Relaxed structures from a DFT study of (CH3)2NNH2 adsorbed on Mo(110) precovered with 1.8 CH2CHCHCH2 per nm²

They can include metastable forms and reference structures, such as a clean host or a free molecule. Learned potentials proposed many of the starting structures, and made any amorphous part.

A slab (C10H20Mo64N2), relaxed in rev-vdW-DF2 with the first 32 atoms held:
96
Lattice="10.9074 0 0 -3.6358 10.2836 0 0 0 25" pbc="T T F"
Mo 0 0 6
Mo 2.727 0 6
Mo 5.454 0 6
Mo 8.181 0 6
Mo -0.909 2.571 6
Mo 1.818 2.571 6
Mo 4.545 2.571 6
Mo 7.272 2.571 6
Mo -1.818 5.142 6
Mo 0.909 5.142 6
Mo 3.636 5.142 6
Mo 6.363 5.142 6
Mo -2.727 7.713 6
Mo 0 7.713 6
Mo 2.727 7.713 6
Mo 5.454 7.713 6
Mo 0.909 1.285 8.226
Mo 3.636 1.285 8.226
Mo 6.363 1.285 8.226
Mo 9.089 1.285 8.226
Mo 0 3.856 8.226
Mo 2.727 3.856 8.226
Mo 5.454 3.856 8.226
Mo 8.181 3.856 8.226
Mo -0.909 6.427 8.226
Mo 1.818 6.427 8.226
Mo 4.545 6.427 8.226
Mo 7.272 6.427 8.226
Mo -1.818 8.998 8.226
Mo 0.909 8.998 8.226
Mo 3.636 8.998 8.226
Mo 6.363 8.998 8.226
Mo 5.45 0.012 10.441
Mo 2.727 7.74 10.421
Mo 5.445 7.686 10.418
Mo 1.823 2.596 10.459
Mo 4.516 2.588 10.492
Mo 7.268 2.575 10.481
Mo 9.978 2.569 10.46
Mo -1.801 5.136 10.452
Mo 0.921 5.126 10.475
Mo 6.385 5.113 10.47
Mo 3.652 5.154 10.49
Mo 0 7.724 10.496
Mo 8.181 7.696 10.473
Mo -3.612 10.277 10.46
Mo -0.901 10.279 10.456
Mo 4.56 10.269 10.471
Mo 0.929 1.272 12.543
Mo 6.355 1.249 12.562
Mo 3.662 1.266 12.579
Mo 9.072 1.273 12.641
Mo -0.031 3.839 12.615
Mo 4.632 6.399 12.554
Mo 7.334 6.42 12.553
Mo 0.871 9.018 12.631
Mo 3.639 9.03 12.575
Mo 8.211 3.799 12.698
Mo 5.422 3.881 12.73
Mo -0.911 6.439 12.664
Mo 1.836 6.454 12.679
Mo 6.343 8.985 12.677
Mo 2.679 3.872 12.765
Mo -1.858 9.03 12.778
C 1.327 0.054 14.592
C 1.322 3.881 14.603
C 0.859 6.376 14.592
C 1.446 7.723 14.575
C 5.021 8.905 14.566
C 6.107 9.899 14.601
H 0.994 1.131 14.668
H 0.193 3.777 14.708
H 4.024 9.38 14.749
C 1.783 5.257 14.774
H -0.232 6.246 14.84
H 0.685 8.528 14.766
C 7.482 9.407 14.759
H 9.507 0.682 14.871
N 7.568 4.047 14.871
H 6.649 1.666 15.023
N 6.139 3.718 15.03
H 7.68 5.065 15.004
H 2.34 7.881 15.194
H 5.147 7.997 15.173
H -1.438 10.215 15.248
H 1.768 3.118 15.256
H 2.646 5.446 15.422
H 7.628 8.531 15.403
H 5.563 5.694 15.48
H 5.009 2.057 15.638
C 6.058 2.376 15.635
H 8.125 3.564 15.597
C 5.496 4.694 15.935
H 4.438 4.419 16.032
H 6.463 2.389 16.668
H 5.981 4.683 16.93

A slab (C10H20Mo64N2), relaxed in rev-vdW-DF2 with the first 32 atoms held:
96
Lattice="10.9074 0 0 -3.6358 10.2836 0 0 0 25" pbc="T T F"
Mo 0 0 6
Mo 2.727 0 6
Mo 5.454 0 6
Mo 8.181 0 6
Mo -0.909 2.571 6
Mo 1.818 2.571 6
Mo 4.545 2.571 6
Mo 7.272 2.571 6
Mo -1.818 5.142 6
Mo 0.909 5.142 6
Mo 3.636 5.142 6
Mo 6.363 5.142 6
Mo -2.727 7.713 6
Mo 0 7.713 6
Mo 2.727 7.713 6
Mo 5.454 7.713 6
Mo 0.909 1.285 8.226
Mo 3.636 1.285 8.226
Mo 6.363 1.285 8.226
Mo 9.089 1.285 8.226
Mo 0 3.856 8.226
Mo 2.727 3.856 8.226
Mo 5.454 3.856 8.226
Mo 8.181 3.856 8.226
Mo -0.909 6.427 8.226
Mo 1.818 6.427 8.226
Mo 4.545 6.427 8.226
Mo 7.272 6.427 8.226
Mo -1.818 8.998 8.226
Mo 0.909 8.998 8.226
Mo 3.636 8.998 8.226
Mo 6.363 8.998 8.226
Mo 5.452 0.019 10.438
Mo 1.829 2.599 10.433
Mo 4.558 2.565 10.444
Mo 5.439 7.692 10.442
Mo 2.733 0.012 10.488
Mo 8.172 0.009 10.462
Mo 10.88 0.011 10.457
Mo -0.908 2.581 10.464
Mo 7.29 2.57 10.504
Mo -1.816 5.139 10.458
Mo 0.89 5.15 10.456
Mo 3.646 5.142 10.479
Mo 6.376 5.121 10.474
Mo 0.001 7.711 10.482
Mo 2.707 7.745 10.469
Mo 8.179 7.704 10.45
Mo 3.627 1.242 12.625
Mo 6.327 1.242 12.565
Mo 2.794 3.849 12.568
Mo -0.02 3.942 12.621
Mo 4.586 6.419 12.595
Mo 7.266 6.464 12.572
Mo -1.878 9.015 12.629
Mo 3.568 8.985 12.565
Mo 6.322 8.969 12.583
Mo 0.913 1.3 12.681
Mo 8.232 3.814 12.686
Mo 5.42 3.888 12.713
Mo 1.833 6.396 12.687
Mo -0.983 6.528 12.652
Mo 9.12 1.234 12.751
Mo 0.873 8.979 12.78
C 1.481 4.779 14.351
C 0.53 7.098 14.547
C 1.103 0.299 14.579
C 2.206 1.275 14.591
H 0.469 4.296 14.622
C 5.875 10.206 14.582
C -0.26 0.832 14.74
H -0.522 6.646 14.663
H 6.164 9.111 14.681
H 3.2 0.791 14.77
H 2.29 4.138 14.782
C 1.599 6.165 14.835
N 7.538 4.118 14.853
C 0.609 8.521 14.939
H -2.352 9.514 14.858
H 6.699 1.703 14.951
N 6.123 3.738 15.009
H 7.599 5.145 14.952
H 8.643 0.068 15.238
H 2.074 2.151 15.241
H -0.372 1.703 15.399
H -0.292 8.909 15.43
H 5.49 5.688 15.503
H 2.396 6.443 15.532
H 1.513 8.773 15.515
H 5.059 2.032 15.618
C 6.097 2.383 15.587
H 8.103 3.697 15.611
C 5.442 4.676 15.931
H 4.389 4.373 16.005
H 6.528 2.388 16.61
H 5.913 4.648 16.933

A slab (C10H20Mo64N2), relaxed in rev-vdW-DF2 with the first 32 atoms held:
96
Lattice="10.9074 0 0 -3.6358 10.2836 0 0 0 25" pbc="T T F"
Mo 0 0 6
Mo 2.727 0 6
Mo 5.454 0 6
Mo 8.181 0 6
Mo -0.909 2.571 6
Mo 1.818 2.571 6
Mo 4.545 2.571 6
Mo 7.272 2.571 6
Mo -1.818 5.142 6
Mo 0.909 5.142 6
Mo 3.636 5.142 6
Mo 6.363 5.142 6
Mo -2.727 7.713 6
Mo 0 7.713 6
Mo 2.727 7.713 6
Mo 5.454 7.713 6
Mo 0.909 1.285 8.226
Mo 3.636 1.285 8.226
Mo 6.363 1.285 8.226
Mo 9.089 1.285 8.226
Mo 0 3.856 8.226
Mo 2.727 3.856 8.226
Mo 5.454 3.856 8.226
Mo 8.181 3.856 8.226
Mo -0.909 6.427 8.226
Mo 1.818 6.427 8.226
Mo 4.545 6.427 8.226
Mo 7.272 6.427 8.226
Mo -1.818 8.998 8.226
Mo 0.909 8.998 8.226
Mo 3.636 8.998 8.226
Mo 6.363 8.998 8.226
Mo 8.188 0.025 10.418
Mo -2.722 7.703 10.44
Mo 7.271 10.256 10.421
Mo 5.452 0.018 10.471
Mo 1.805 2.589 10.47
Mo 4.531 2.579 10.455
Mo 7.247 2.595 10.468
Mo 9.986 2.557 10.48
Mo -1.788 5.129 10.492
Mo 0.903 5.12 10.463
Mo 3.662 5.144 10.468
Mo 6.364 5.132 10.485
Mo -0.009 7.72 10.457
Mo 2.701 7.719 10.462
Mo 5.437 7.726 10.473
Mo -0.908 10.276 10.493
Mo 9.015 1.315 12.55
Mo 1.801 6.444 12.544
Mo 3.621 1.277 12.646
Mo 6.295 1.312 12.553
Mo 2.766 3.871 12.616
Mo 4.577 6.437 12.646
Mo -0.948 6.454 12.594
Mo 7.277 6.486 12.56
Mo -1.781 8.98 12.635
Mo 6.359 8.966 12.582
Mo 0.888 1.266 12.676
Mo 8.226 3.809 12.697
Mo 5.424 3.902 12.736
Mo 3.651 9.012 12.671
Mo 0.052 3.842 12.763
Mo 0.943 8.973 12.773
C 1.836 1.347 14.605
C 1.397 3.843 14.601
C 1.389 7.681 14.59
C 3.869 8.153 14.62
C 4.961 9.14 14.565
C -2.38 10.281 14.578
H 2.528 3.93 14.701
H 1.75 6.612 14.668
C 0.918 2.473 14.772
C 2.488 8.638 14.75
H 5.951 8.657 14.763
H -1.617 9.48 14.777
H 2.924 1.477 14.853
H 6.801 1.708 14.927
N 7.57 4.131 14.862
H 7.609 5.162 14.948
H 4.094 7.097 14.906
N 6.17 3.718 15.051
H 4.844 10.066 15.15
H 0.516 7.784 15.246
H -3.278 10.117 15.186
H 0.959 4.612 15.251
H 0.039 2.303 15.407
H 2.323 9.512 15.394
H 5.162 1.968 15.632
C 6.189 2.349 15.594
H 8.164 3.731 15.61
H 5.554 5.643 15.634
C 5.506 4.615 16.02
H 4.453 4.314 16.104
H 6.64 2.34 16.608
H 5.997 4.55 17.01

A slab (C10H20Mo64N2), relaxed in rev-vdW-DF2 with the first 32 atoms held:
96
Lattice="10.9074 0 0 -3.6358 10.2836 0 0 0 25" pbc="T T F"
Mo 0 0 6
Mo 2.727 0 6
Mo 5.454 0 6
Mo 8.181 0 6
Mo -0.909 2.571 6
Mo 1.818 2.571 6
Mo 4.545 2.571 6
Mo 7.272 2.571 6
Mo -1.818 5.142 6
Mo 0.909 5.142 6
Mo 3.636 5.142 6
Mo 6.363 5.142 6
Mo -2.727 7.713 6
Mo 0 7.713 6
Mo 2.727 7.713 6
Mo 5.454 7.713 6
Mo 0.909 1.285 8.226
Mo 3.636 1.285 8.226
Mo 6.363 1.285 8.226
Mo 9.089 1.285 8.226
Mo 0 3.856 8.226
Mo 2.727 3.856 8.226
Mo 5.454 3.856 8.226
Mo 8.181 3.856 8.226
Mo -0.909 6.427 8.226
Mo 1.818 6.427 8.226
Mo 4.545 6.427 8.226
Mo 7.272 6.427 8.226
Mo -1.818 8.998 8.226
Mo 0.909 8.998 8.226
Mo 3.636 8.998 8.226
Mo 6.363 8.998 8.226
Mo 5.477 0.009 10.447
Mo 8.196 0.013 10.429
Mo 1.832 2.593 10.425
Mo 9.086 5.132 10.431
Mo -0.901 2.577 10.476
Mo 4.548 2.569 10.454
Mo 7.263 2.576 10.495
Mo 0.894 5.133 10.456
Mo 3.651 5.123 10.484
Mo 6.358 5.136 10.497
Mo -2.715 7.714 10.457
Mo -0.018 7.725 10.471
Mo 2.716 7.724 10.478
Mo 5.426 7.71 10.457
Mo -3.612 10.265 10.462
Mo -0.894 10.28 10.488
Mo 7.279 6.441 12.544
Mo 6.347 1.243 12.551
Mo 3.674 1.271 12.565
Mo 9.09 1.26 12.626
Mo 2.793 3.807 12.598
Mo -0.069 3.867 12.618
Mo 1.83 6.313 12.556
Mo -0.977 6.444 12.619
Mo 6.38 8.987 12.563
Mo 0.917 1.313 12.682
Mo 8.215 3.801 12.682
Mo 5.394 3.906 12.746
Mo 4.563 6.45 12.701
Mo 3.597 8.955 12.666
Mo 0.912 8.906 12.753
Mo -1.851 9.035 12.815
C 1.196 7.593 14.467
C -0.024 1.241 14.61
C 0.568 2.59 14.566
H 1.427 6.483 14.609
C -0.247 7.942 14.578
C 3.689 7.936 14.642
C 7.646 9.026 14.608
H -0.837 6.98 14.71
C 2.312 8.493 14.73
H 6.513 8.99 14.66
C 0.888 0.103 14.78
H -0.182 3.407 14.759
H 3.716 6.829 14.831
H 9.8 1.113 14.874
H 6.685 1.619 14.932
N 7.569 4.004 14.869
N 6.144 3.665 15.023
H 7.662 5.024 14.993
H 1.477 2.762 15.16
H -2.892 8.25 15.29
H 4.415 8.437 15.296
H 1.758 0.257 15.431
H -0.546 8.585 15.421
H 2.158 9.337 15.413
H 5.027 1.968 15.557
C 6.074 2.296 15.565
H 8.125 3.538 15.607
H 5.615 5.621 15.596
H 4.431 4.355 16.017
C 5.502 4.596 15.976
H 6.48 2.267 16.598
H 5.956 4.497 16.981
